Relaxed point defects in MoTi3Ga2 (P-3m1)

Each is one defect in a periodic cell, named by the atoms that it adds and removes. Nearby atoms may have rearranged, and its site needn't be the most stable one. Unless it was free, the lattice is the bulk crystal's, which may come from another functional.

One interstitial H atom (Ga12HMo6Ti18), relaxed in r2SCAN with the lattice free:
37
Lattice="6.679 3.842 -0.0037 -0.0145 7.7092 0.0044 -0.0093 0.0059 10.9126" pbc="T T T"
Mo 0.001 0.003 0.011
Mo 2.218 3.852 0.012
Ti 6.625 6.444 1.03
Ti 4.452 2.598 1.059
Ti 2.208 6.418 1.054
H 3.808 8.604 1.351
Ga 4.436 5.149 1.582
Ga -0.006 5.155 1.583
Ga 2.069 1.354 1.654
Ti 6.652 3.831 2.741
Ti 2.22 3.878 2.744
Ti 4.462 7.692 2.785
Ga -0.005 2.568 3.889
Ga 4.44 2.562 3.892
Ga 2.214 6.429 3.892
Ti 2.218 1.285 4.439
Ti 4.441 5.132 4.418
Ti 6.664 8.987 4.412
Mo 2.218 3.853 5.465
Mo 4.44 7.702 5.471
Mo 6.659 11.552 5.465
Ti -0.005 2.567 6.512
Ti 2.211 6.417 6.517
Ti 4.437 10.275 6.52
Ga -0.015 5.139 7.04
Ga 4.443 5.134 7.039
Ga 2.207 8.99 7.06
Ti 2.217 3.856 8.191
Ti 4.439 7.704 8.171
Ti 6.657 11.549 8.193
Ga 2.225 6.429 9.339
Ga 6.659 6.416 9.321
Ga 4.43 10.259 9.345
Ti 2.206 1.293 9.872
Ti 4.439 5.119 9.859
Ti -0.009 5.153 9.861
Mo 4.466 7.683 10.874
